Relaxed structures: R-3m PdCoO2(01-15) on Pa-3 MgTe2(100)

5 cells of PdCoO2(01-15) on 2 of MgTe2(100), with [50-5-1] along [011]; the film is strained by +0.0% and −1.9% in the plane and +1.3% along its normal. The learned potential PET-MAD placed the film on the substrate, for up to three pairs of terminations. DFT then relaxed up to 6 Å on each side of the interface, with the rest of the substrate held and the rest of the film rigid, and the same atoms of each slab alone.

The interface (30 Co, 28 Mg, 60 O, 30 Pd and 56 Te atoms), relaxed in r2SCAN+rVV10:
204
Lattice="7.0431 7.0431 0 -7.0431 7.0431 0 0 0 50.4" pbc="T T F"
Te -0.823 2.591 7.462
Te -2.69 6.107 7.465
Te 4.353 6.107 7.465
Te -0.823 9.634 7.462
Mg -3.384 3.488 8.538
Mg -0.136 7.017 8.541
Mg 6.907 7.017 8.541
Mg -3.384 10.531 8.538
Te 0.804 4.244 8.991
Te -4.318 7.76 8.992
Te 2.725 7.76 8.992
Te 0.804 11.287 8.991
Te -0.826 0.832 11.13
Te -2.698 4.352 11.126
Te 4.345 4.352 11.126
Te -0.826 7.875 11.13
Mg 0.043 3.551 11.811
Mg -3.567 7.072 11.812
Mg 3.476 7.072 11.812
Mg 0.043 10.594 11.811
Te 2.724 2.724 12.651
Te -6.246 6.246 12.651
Te 0.797 6.246 12.651
Te 2.724 9.767 12.651
Te -0.798 2.724 14.577
Te -2.724 6.246 14.577
Te 4.319 6.246 14.577
Te -0.797 9.767 14.577
Mg 0 0 15.375
Mg -3.521 3.522 15.375
Mg 3.522 3.522 15.375
Mg 0 7.043 15.375
Te 0.797 4.319 16.172
Te -4.319 7.841 16.172
Te 2.724 7.841 16.172
Te 0.797 11.362 16.172
Te -0.797 0.798 18.099
Te -2.724 4.319 18.099
Te 4.319 4.319 18.099
Te -0.797 7.841 18.099
Mg 0 3.522 18.896
Mg -3.521 7.043 18.896
Mg 3.521 7.043 18.896
Mg 0 10.565 18.896
Te 2.724 2.724 19.694
Te -6.246 6.246 19.694
Te 0.797 6.246 19.694
Te 2.724 9.767 19.694
Te -0.798 2.724 21.62
Te -2.724 6.246 21.62
Te 4.319 6.246 21.62
Te -0.797 9.767 21.62
Mg 0 0 22.418
Mg -3.521 3.522 22.418
Mg 3.522 3.522 22.418
Mg 0 7.043 22.418
Te 0.797 4.319 23.215
Te -4.319 7.841 23.215
Te 2.724 7.841 23.215
Te 0.797 11.362 23.215
Te -0.797 0.798 25.142
Te -2.724 4.319 25.142
Te 4.319 4.319 25.142
Te -0.797 7.841 25.142
Mg 0.012 3.531 25.838
Mg 3.516 6.998 25.938
Mg 0.001 10.57 25.862
Mg -3.527 7.02 25.964
Te 0.77 6.198 26.725
Te 0.788 13.236 26.685
Te 2.695 2.732 26.777
Te 2.737 9.766 26.782
Te 4.642 6.272 28.616
Te -0.826 9.298 28.774
Te -2.825 6.437 28.868
Mg 3.608 3.714 29.278
Mg -3.771 3.856 29.339
Te -0.998 3.027 29.431
Te -5.057 8.13 29.829
Te 2.538 7.991 29.895
Te 0.609 11.719 30.044
Te 1.159 5.321 30.074
Mg 6.129 7.399 30.646
Mg -1.299 7.493 31.133
Pd -1.268 10.103 31.143
Pd 4.229 9.45 31.404
Pd 0.382 2.436 31.582
Pd -3.963 9.563 31.618
Pd 1.544 9.57 31.631
O -2.604 6.635 32.447
O 5.799 6.657 32.417
O -5.425 6.625 32.522
O 2.98 6.637 32.454
O 0.061 6.682 32.465
Co 1.533 5.45 32.587
Co 0.199 12.477 32.641
Co -1.25 5.378 32.736
Co -4.051 5.458 32.718
Co 4.364 5.489 32.716
O -2.649 4.141 32.78
O 0.155 4.178 32.844
O 2.986 4.226 32.814
O -1.267 11.27 32.828
O 1.589 11.26 32.886
Pd 2.962 8.234 33.611
Pd 5.817 8.253 33.641
Pd -5.445 8.223 33.672
Pd -2.623 8.254 33.654
Pd 0.146 8.26 33.683
O 1.576 5.342 34.546
O -4.033 5.314 34.56
O -1.25 5.307 34.57
O 4.39 5.332 34.553
O 0.159 12.39 34.56
Co -2.65 4.057 34.679
Co 0.177 4.089 34.699
Co 2.977 4.099 34.684
Co -1.243 11.139 34.692
Co 1.576 11.145 34.715
O -1.233 2.827 34.825
O 1.582 2.843 34.82
O -2.65 9.888 34.82
O 0.168 9.901 34.832
O 2.976 9.871 34.816
Pd -6.878 6.944 35.71
Pd -4.049 6.937 35.703
Pd -1.243 6.94 35.699
Pd 1.585 6.931 35.713
Pd 4.389 6.952 35.686
O -2.648 3.978 36.571
O 0.172 3.979 36.587
O 2.987 3.983 36.576
O -1.241 11.026 36.579
O 1.579 11.021 36.597
Co -1.237 2.741 36.715
Co 1.58 2.743 36.714
Co -2.649 9.786 36.712
Co 0.169 9.787 36.719
Co 2.986 9.781 36.714
O 0.171 1.508 36.865
O -4.056 8.546 36.861
O -1.24 8.547 36.859
O 1.578 8.547 36.865
O 4.395 8.547 36.858
Pd -5.464 5.599 37.736
Pd -2.647 5.599 37.736
Pd 0.171 5.599 37.736
Pd 2.988 5.599 37.736
Pd -1.238 12.642 37.736
O -1.239 2.643 38.599
O 1.578 2.643 38.599
O -2.647 9.686 38.599
O 0.17 9.686 38.599
O 2.987 9.686 38.599
Co 0.169 1.4 38.755
Co -4.057 8.443 38.755
Co -1.24 8.443 38.755
Co 1.578 8.443 38.755
Co 4.395 8.443 38.755
O -5.466 7.212 38.894
O -2.648 7.212 38.894
O 0.169 7.212 38.894
O 2.986 7.212 38.894
O 5.803 7.212 38.894
Pd -4.055 4.257 39.752
Pd -1.237 4.257 39.752
Pd 1.58 4.257 39.752
Pd -2.646 11.3 39.752
Pd 0.171 11.3 39.752
O 0.17 1.304 40.65
O -4.056 8.347 40.65
O -1.238 8.347 40.65
O 1.579 8.347 40.65
O 4.396 8.347 40.65
Co -5.464 7.105 40.806
Co -2.647 7.105 40.806
Co 0.171 7.105 40.806
Co 2.988 7.105 40.806
Co 5.805 7.105 40.806
O -4.055 5.874 40.906
O -1.237 5.874 40.906
O 1.58 5.874 40.906
O 4.397 5.874 40.906
O 0.171 12.917 40.906
Pd -2.646 2.973 41.754
Pd 0.171 2.973 41.754
Pd -4.055 10.016 41.754
Pd -1.238 10.016 41.754
Pd 1.579 10.016 41.754
Co -4.055 5.671 42.724
Co -1.238 5.671 42.724
Co 1.579 5.671 42.724
Co 4.396 5.671 42.724
O -5.465 6.911 42.667
O -2.647 6.911 42.667
O 0.17 6.911 42.667
O 2.987 6.911 42.667
O 5.804 6.911 42.667
Co 0.17 12.714 42.724
O -2.647 4.508 42.956
O 0.17 4.508 42.956
O 2.987 4.508 42.956
O -1.239 11.551 42.956
O 1.578 11.551 42.956

The strained slab of R-3m PdCoO2(01-15) alone (30 Co, 60 O and 30 Pd atoms), relaxed in r2SCAN+rVV10:
120
Lattice="7.0431 7.0431 0 -7.0431 7.0431 0 0 0 25.6" pbc="T T F"
Pd 0.177 2.455 7.224
Pd -4.049 9.498 7.225
Pd -1.232 9.498 7.224
Pd 1.585 9.498 7.224
Pd 4.402 9.498 7.225
O -5.459 6.685 7.915
O -2.642 6.685 7.915
O 0.175 6.685 7.915
O 2.993 6.685 7.916
O 5.81 6.685 7.915
Co -4.05 5.515 8.12
Co -1.233 5.515 8.121
Co 1.584 5.515 8.12
Co 4.401 5.515 8.121
Co 0.175 12.558 8.12
O -2.642 4.241 8.19
O 0.175 4.241 8.19
O 2.993 4.242 8.19
O -1.233 11.284 8.19
O 1.584 11.285 8.19
Pd -5.459 8.222 9.14
Pd -2.642 8.222 9.14
Pd 0.176 8.222 9.14
Pd 2.993 8.222 9.14
Pd 5.81 8.222 9.14
O -4.05 5.319 9.962
O -1.233 5.319 9.962
O 1.584 5.319 9.962
O 4.401 5.319 9.962
O 0.176 12.362 9.962
Co -2.642 4.083 10.095
Co 0.176 4.083 10.095
Co 2.993 4.083 10.095
Co -1.233 11.126 10.095
Co 1.584 11.126 10.095
O -1.233 2.839 10.252
O 1.584 2.839 10.252
O -2.642 9.882 10.252
O 0.176 9.882 10.252
O 2.993 9.882 10.252
Pd -6.867 6.926 11.131
Pd -4.05 6.926 11.131
Pd -1.232 6.926 11.131
Pd 1.585 6.926 11.131
Pd 4.402 6.926 11.131
O -2.641 3.979 11.987
O 0.176 3.979 11.987
O 2.994 3.979 11.987
O -1.232 11.022 11.987
O 1.585 11.022 11.987
Co -1.232 2.739 12.136
Co 1.585 2.739 12.136
Co -2.641 9.782 12.136
Co 0.176 9.782 12.136
Co 2.994 9.782 12.136
O 0.177 1.497 12.283
O -4.05 8.54 12.283
O -1.232 8.54 12.283
O 1.585 8.54 12.283
O 4.402 8.54 12.283
Pd -5.457 5.591 13.157
Pd -2.639 5.591 13.157
Pd 0.178 5.591 13.157
Pd 2.995 5.591 13.157
Pd -1.231 12.634 13.157
O -1.232 2.635 14.021
O 1.586 2.635 14.021
O -2.64 9.678 14.021
O 0.177 9.678 14.021
O 2.994 9.678 14.021
Co 0.176 1.392 14.177
Co -4.05 8.435 14.177
Co -1.232 8.435 14.177
Co 1.585 8.435 14.177
Co 4.402 8.435 14.177
O -5.458 7.204 14.316
O -2.641 7.204 14.316
O 0.176 7.204 14.316
O 2.993 7.204 14.316
O 5.81 7.204 14.316
Pd -4.047 4.248 15.173
Pd -1.23 4.248 15.173
Pd 1.587 4.248 15.173
Pd -2.639 11.291 15.173
Pd 0.178 11.291 15.173
O 0.178 1.295 16.072
O -4.048 8.338 16.072
O -1.231 8.338 16.072
O 1.586 8.338 16.072
O 4.403 8.338 16.072
Co -5.457 7.097 16.227
Co -2.639 7.097 16.227
Co 0.178 7.097 16.227
Co 2.995 7.097 16.227
Co 5.812 7.097 16.227
O -4.048 5.866 16.327
O -1.23 5.866 16.327
O 1.587 5.866 16.327
O 4.404 5.866 16.327
O 0.178 12.909 16.327
Pd -2.639 2.965 17.175
Pd 0.178 2.965 17.175
Pd -4.048 10.008 17.175
Pd -1.231 10.008 17.175
Pd 1.587 10.008 17.175
Co -4.048 5.663 18.146
Co -1.231 5.663 18.146
Co 1.586 5.663 18.146
Co 4.403 5.663 18.146
O -5.457 6.902 18.089
O -2.64 6.902 18.089
O 0.177 6.902 18.089
O 2.994 6.902 18.089
O 5.812 6.902 18.089
Co 0.178 12.706 18.146
O -2.64 4.5 18.378
O 0.177 4.5 18.378
O 2.994 4.5 18.378
O -1.232 11.543 18.378
O 1.586 11.543 18.378

The interface (30 Co, 28 Mg, 60 O, 30 Pd and 56 Te atoms), relaxed in r2SCAN+rVV10:
204
Lattice="7.0431 7.0431 0 -7.0431 7.0431 0 0 0 50.4" pbc="T T F"
Te -0.823 2.591 7.449
Te -0.823 9.634 7.449
Te -2.69 6.107 7.452
Te 4.353 6.107 7.452
Mg -3.384 3.488 8.525
Mg -0.136 7.017 8.529
Mg 6.907 7.017 8.529
Mg -3.384 10.531 8.525
Te 0.804 4.244 8.978
Te -4.318 7.76 8.98
Te 2.725 7.76 8.98
Te 0.804 11.287 8.978
Te -0.826 0.832 11.117
Te -2.698 4.352 11.113
Te 4.345 4.352 11.113
Te -0.826 7.875 11.117
Mg 0.043 3.551 11.798
Mg -3.567 7.072 11.8
Mg 3.476 7.072 11.8
Mg 0.043 10.594 11.798
Te 2.724 2.724 12.638
Te -6.246 6.246 12.638
Te 0.797 6.246 12.638
Te 2.724 9.767 12.638
Te -0.798 2.724 14.565
Te -2.724 6.246 14.565
Te 4.319 6.246 14.565
Te -0.797 9.767 14.565
Mg 0 0 15.362
Mg -3.521 3.522 15.362
Mg 3.522 3.522 15.362
Mg 0 7.043 15.362
Te 0.797 4.319 16.16
Te -4.319 7.841 16.16
Te 2.724 7.841 16.16
Te 0.797 11.362 16.16
Te -0.797 0.798 18.086
Te -2.724 4.319 18.086
Te 4.319 4.319 18.086
Te -0.797 7.841 18.086
Mg 0 3.522 18.884
Mg -3.521 7.043 18.884
Mg 3.521 7.043 18.884
Mg 0 10.565 18.884
Te 2.724 2.724 19.681
Te -6.246 6.246 19.681
Te 0.797 6.246 19.681
Te 2.724 9.767 19.681
Te -0.798 2.724 21.608
Te -2.724 6.246 21.608
Te 4.319 6.246 21.608
Te -0.797 9.767 21.608
Mg 0 0 22.405
Mg -3.521 3.522 22.405
Mg 3.522 3.522 22.405
Mg 0 7.043 22.405
Te 0.797 4.319 23.203
Te -4.319 7.841 23.203
Te 2.724 7.841 23.203
Te 0.797 11.362 23.203
Te -0.797 0.798 25.129
Te -2.724 4.319 25.129
Te 4.319 4.319 25.129
Te -0.797 7.841 25.129
Mg -3.582 6.959 25.843
Mg 0.015 10.54 25.776
Mg 0.03 3.511 25.864
Mg 3.547 7.044 25.896
Te 0.904 6.225 26.582
Te -4.294 9.651 26.632
Te 0.739 13.169 26.694
Te 2.727 9.817 26.849
Te -0.48 4.042 28.709
Te 3.706 5.479 28.922
Te -2.929 6.045 28.904
Te -1.658 9.584 29.282
Te 0.847 8.435 29.433
Te -5.043 8.003 29.476
Te -1.572 1.633 29.556
Mg 2.946 10.54 29.778
Mg 2.066 3.866 30.454
Te 0.709 12.788 31.131
Mg 3.735 6.45 31.438
Mg -1.855 6.452 31.409
O 2.389 10.184 31.685
O 0.873 3.038 31.796
O -3.492 10.155 31.751
O -0.475 10.207 31.818
Co -4.764 8.788 31.936
Co 0.916 8.937 31.907
Co -1.932 9.058 31.919
Co -0.589 1.85 31.965
O -1.899 3.139 31.967
Co 3.766 8.988 32.045
O -3.267 7.644 32.128
O -0.547 7.728 32.116
O 2.354 7.668 32.121
O -6.215 7.553 32.185
O 5.08 7.633 32.229
Pd -4.683 4.703 32.982
Pd 0.873 4.636 33.068
Pd 3.612 4.582 33.107
Pd -0.58 11.702 33.11
Pd -1.876 4.628 33.189
O -0.508 1.753 33.935
O -4.761 8.793 33.89
O -1.934 8.846 33.871
O 0.902 8.838 33.87
O 3.676 8.82 33.926
Co -3.33 7.591 34.029
Co -0.515 7.614 34.02
Co 2.284 7.579 34.03
Co -6.167 7.549 34.071
Co 5.104 7.577 34.09
O -4.732 6.315 34.194
O 0.875 6.324 34.177
O 3.689 6.303 34.202
O -1.913 6.354 34.202
O -0.551 13.366 34.239
Pd -0.513 3.337 35.129
Pd 2.281 3.329 35.11
Pd -3.378 3.378 35.09
Pd -1.927 10.402 35.093
Pd 0.887 10.403 35.086
O -3.344 7.475 35.932
O -0.518 7.478 35.926
O 2.282 7.465 35.932
O -6.157 7.464 35.951
O 5.099 7.459 35.968
Co -4.747 6.225 36.088
Co -1.929 6.24 36.085
Co 0.878 6.224 36.077
Co 3.689 6.219 36.092
Co -0.531 13.267 36.107
O -3.343 4.992 36.242
O -0.528 4.983 36.247
O 2.283 4.97 36.244
O -1.938 12.022 36.249
O 0.883 12.024 36.245
Pd -1.937 2.03 37.112
Pd 0.88 2.03 37.112
Pd -3.345 9.073 37.112
Pd -0.528 9.073 37.112
Pd 2.289 9.073 37.112
O -4.755 6.119 37.981
O -1.938 6.119 37.981
O 0.879 6.119 37.981
O 3.697 6.119 37.981
O -0.529 13.162 37.981
Co -3.347 4.877 38.13
Co -0.53 4.877 38.13
Co 2.287 4.877 38.13
Co -1.939 11.92 38.13
Co 0.879 11.92 38.13
O -1.939 3.637 38.285
O 0.878 3.637 38.285
O -3.347 10.681 38.285
O -0.53 10.681 38.285
O 2.287 10.681 38.285
Pd -0.528 0.691 39.135
Pd -4.753 7.734 39.135
Pd -1.936 7.734 39.135
Pd 0.881 7.734 39.135
Pd 3.698 7.734 39.135
O -3.346 4.778 40.014
O -0.529 4.778 40.014
O 2.288 4.778 40.014
O -1.938 11.821 40.014
O 0.879 11.821 40.014
Co -1.938 3.537 40.179
Co 0.88 3.537 40.179
Co -3.346 10.58 40.179
Co -0.529 10.58 40.179
Co 2.288 10.58 40.179
O -0.529 2.295 40.317
O 2.288 2.295 40.317
O -1.937 9.338 40.317
O 0.88 9.338 40.317
O 3.697 9.338 40.317
Pd -6.162 6.449 41.123
Pd -3.345 6.449 41.123
Pd -0.528 6.449 41.123
Pd 2.289 6.449 41.123
Pd 5.106 6.449 41.123
O -1.937 3.373 42.083
O 0.88 3.373 42.083
O -3.346 10.416 42.083
O -0.529 10.416 42.083
O 2.289 10.416 42.083
Co -0.529 2.097 42.164
Co -4.755 9.14 42.164
Co -1.937 9.14 42.164
Co 0.88 9.14 42.164
Co 3.697 9.14 42.164
O 0.879 0.929 42.382
O -3.347 7.972 42.382
O -0.529 7.972 42.382
O 2.288 7.972 42.382
O 5.105 7.972 42.382
Pd -4.755 5.162 43.045
Pd -1.938 5.162 43.045
Pd 0.88 5.162 43.045
Pd 3.697 5.162 43.045
Pd -0.529 12.205 43.045

The strained slab of R-3m PdCoO2(01-15) alone (30 Co, 60 O and 30 Pd atoms), relaxed in r2SCAN+rVV10:
120
Lattice="7.0431 7.0431 0 -7.0431 7.0431 0 0 0 25.6" pbc="T T F"
O -1.924 2.991 7.246
O 0.893 2.991 7.246
O -3.333 10.034 7.246
O -0.515 10.034 7.246
O 2.302 10.034 7.246
Co -0.515 1.82 7.453
O -6.15 7.613 7.516
O -3.332 7.613 7.516
O -0.515 7.613 7.516
O 2.302 7.613 7.516
O 5.119 7.613 7.516
Co -4.741 8.863 7.453
Co -1.924 8.863 7.453
Co 0.894 8.863 7.453
Co 3.711 8.863 7.453
Pd -1.924 4.543 8.423
Pd 0.894 4.543 8.423
Pd 3.711 4.543 8.423
Pd -0.515 11.586 8.423
Pd 2.302 11.586 8.423
O -0.515 1.648 9.276
O -4.741 8.691 9.276
O -1.924 8.691 9.276
O 0.894 8.691 9.276
O 3.711 8.691 9.276
Co -6.149 7.455 9.379
Co -3.332 7.455 9.379
Co -0.515 7.455 9.379
Co 2.303 7.455 9.379
Co 5.12 7.455 9.379
O -4.741 6.211 9.536
O -1.923 6.211 9.536
O 0.894 6.211 9.536
O 3.711 6.211 9.536
O -0.515 13.254 9.536
Pd -0.514 3.255 10.425
Pd 2.303 3.255 10.425
Pd -1.923 10.298 10.425
Pd 0.894 10.298 10.425
Pd 3.712 10.298 10.425
O -6.149 7.346 11.287
O -3.331 7.346 11.287
O -0.514 7.346 11.287
O 2.303 7.346 11.287
O 5.121 7.346 11.287
Co -4.74 6.113 11.419
Co -1.923 6.112 11.419
Co 0.895 6.112 11.419
Co 3.712 6.112 11.419
Co -0.514 13.155 11.419
O -3.332 4.867 11.573
O -0.514 4.867 11.573
O 2.303 4.867 11.573
O -1.923 11.91 11.573
O 0.895 11.91 11.573
Pd 0.896 1.912 12.443
Pd -3.33 8.955 12.443
Pd -0.513 8.955 12.443
Pd 2.304 8.955 12.443
Pd 5.122 8.955 12.443
O -4.74 6.001 13.313
O -1.922 6.001 13.313
O 0.895 6.001 13.313
O 3.712 6.001 13.313
O -0.514 13.044 13.313
Co -3.332 4.759 13.461
Co -0.515 4.759 13.461
Co 2.303 4.759 13.461
Co -1.923 11.802 13.461
Co 0.894 11.802 13.461
O -1.923 3.519 13.617
O 0.894 3.519 13.617
O -3.332 10.562 13.617
O -0.515 10.562 13.617
O 2.303 10.562 13.617
Pd -0.512 0.573 14.466
Pd -4.738 7.616 14.466
Pd -1.921 7.616 14.466
Pd 0.896 7.616 14.466
Pd 3.714 7.616 14.466
O -3.331 4.659 15.345
O -0.514 4.659 15.345
O 2.304 4.659 15.345
O -1.922 11.702 15.345
O 0.895 11.702 15.345
Co -1.922 3.418 15.511
Co 0.895 3.418 15.511
Co -3.331 10.461 15.511
Co -0.514 10.461 15.511
Co 2.304 10.461 15.511
O -0.514 2.176 15.649
O -4.739 9.219 15.649
O -1.922 9.219 15.649
O 0.895 9.219 15.649
O 3.712 9.219 15.649
Pd -6.147 6.33 16.454
Pd -3.33 6.33 16.454
Pd -0.513 6.33 16.454
Pd 2.305 6.33 16.454
Pd 5.122 6.33 16.454
O -1.922 3.254 17.415
O 0.895 3.254 17.415
O -3.33 10.297 17.415
O -0.513 10.297 17.415
O 2.304 10.297 17.415
Co -0.513 1.978 17.496
Co -4.739 9.021 17.496
Co -1.922 9.021 17.496
Co 0.895 9.021 17.496
Co 3.712 9.021 17.496
O -6.148 7.853 17.714
O -3.331 7.853 17.714
O -0.514 7.853 17.714
O 2.303 7.853 17.714
O 5.121 7.853 17.714
Pd -4.739 5.043 18.376
Pd -1.922 5.043 18.376
Pd 0.895 5.043 18.376
Pd 3.712 5.043 18.376
Pd -0.513 12.087 18.376
